Relaxed surfaces of NOFSr3 (Imm2)

Miller indices refer to the conventional cell with roughly a = 3.7 Å, b = 5.2 Å, c = 11.2 Å. A slab's termination, or an adsorbate's site, needn't be the most stable one. Unless it was free, the lattice is the bulk crystal's, which may come from another functional.

A (010) slab (5 F, 5 N, 5 O and 15 Sr atoms), relaxed in r2SCAN:
30
Lattice="3.7217 0 0 0 11.2072 0 0 0 25.8766" pbc="T T F"
Sr 0 3.782 7.598
Sr 0 7.226 7.705
F 1.861 9.427 7.73
Sr 0 0.186 7.817
O 1.861 1.819 7.836
N 1.861 5.573 7.839
Sr 1.861 1.743 10.338
F 0 3.722 10.328
Sr 1.861 5.728 10.317
O 0 7.484 10.286
Sr 1.861 9.363 10.296
N 0 11.188 10.286
Sr 0 0.145 12.938
O 1.861 1.854 12.938
Sr 0 3.78 12.938
N 1.861 5.573 12.938
Sr 0 7.293 12.938
F 1.861 9.352 12.938
Sr 1.861 1.743 15.538
F 0 3.722 15.548
Sr 1.861 5.728 15.56
O 0 7.484 15.591
Sr 1.861 9.363 15.581
N 0 11.188 15.59
O 1.861 1.819 18.04
N 1.861 5.573 18.038
Sr 0 0.186 18.06
F 1.861 9.427 18.147
Sr 0 7.226 18.172
Sr 0 3.782 18.278

A (103) slab (5 F, 5 N, 5 O and 15 Sr atoms), relaxed in r2SCAN with the first 6 atoms held:
30
Lattice="5.2383 0 0 -2.6191 7.9099 0 0 0 26.1753" pbc="T T F"
Sr 2.619 2.577 12.973
O 2.619 0.049 13.081
N 0 2.707 13.103
Sr 0 5.295 13.055
F 2.619 5.323 13.082
Sr 0 0.17 13.202
Sr 2.619 7.782 7.653
N 2.619 0.115 7.937
F 0 2.648 7.906
Sr 2.619 2.608 7.929
O 2.619 5.295 7.917
Sr 0 5.458 7.908
F 0 0.025 10.419
O 2.619 2.674 10.406
Sr 2.619 5.231 10.358
Sr 0 7.905 10.438
N 0 5.331 10.456
Sr 0 2.801 10.559
Sr 0 7.84 15.624
N 0 0.078 15.74
Sr 0 2.687 15.706
O 0 5.325 15.705
F 2.619 2.686 15.807
Sr 2.619 5.424 15.81
Sr 0 0.048 18.225
F 2.619 0.152 18.241
O 0 2.678 18.248
N 2.619 5.313 18.238
Sr 0 5.207 18.306
Sr 2.619 2.875 18.477

A (105) slab (6 F, 6 N, 6 O and 18 Sr atoms), relaxed in r2SCAN with the first 14 atoms held:
36
Lattice="5.2383 0 0 -2.6191 10.8615 0 0 0 26.2815" pbc="T T F"
F 0 3.855 10.901
O 2.619 6.412 11.54
Sr 0 6.5 11.687
Sr 2.619 8.891 12.049
N 0 8.985 12.206
Sr 2.619 0.646 12.788
F 0 0.666 12.821
O 2.619 3.224 13.46
Sr 0 3.312 13.607
Sr 2.619 5.702 13.969
N 0 5.797 14.126
Sr 0 8.32 14.708
F 2.619 8.34 14.741
O 2.619 0.036 15.38
Sr 2.619 2.233 7.739
O 0 2.244 7.811
Sr 0 4.527 8.145
N 2.619 4.604 8.493
F 0 7.043 9.119
Sr 2.619 6.984 9.087
O 2.619 9.423 9.718
Sr 0 9.644 9.759
Sr 0 1.12 9.888
N 2.619 1.268 10.21
Sr 2.619 3.772 10.833
Sr 0 0.095 15.416
Sr 2.619 2.516 15.969
N 0 2.628 16.187
Sr 0 5.234 16.531
F 2.619 5.317 16.551
O 0 7.674 17.184
Sr 2.619 7.802 17.431
Sr 0 10.094 17.798
N 2.619 10.204 17.758
Sr 0 1.662 18.453
F 2.619 1.687 18.45

A (011) slab (3 F, 3 N, 3 O and 9 Sr atoms), relaxed in r2SCAN with the first 6 atoms held:
18
Lattice="3.7217 0 0 1.8609 6.1855 0 0 0 28.7735" pbc="T T F"
Sr 1.861 3.756 12.446
N 3.722 2.191 13.177
Sr 1.861 0.561 13.939
O 1.861 5.02 14.746
Sr 3.722 3.467 15.472
F 1.861 1.635 16.328
Sr 1.861 1.298 7.724
N 1.861 6.17 8.563
Sr 3.722 4.46 9.163
O 1.861 2.742 9.866
Sr 3.722 1.218 10.759
F 3.722 5.56 11.542
Sr 1.861 6.026 17.183
N 3.722 4.443 17.887
Sr 1.861 2.779 18.883
O 3.722 1.019 19.313
Sr 3.722 5.711 20.162
F 1.861 4.285 20.804
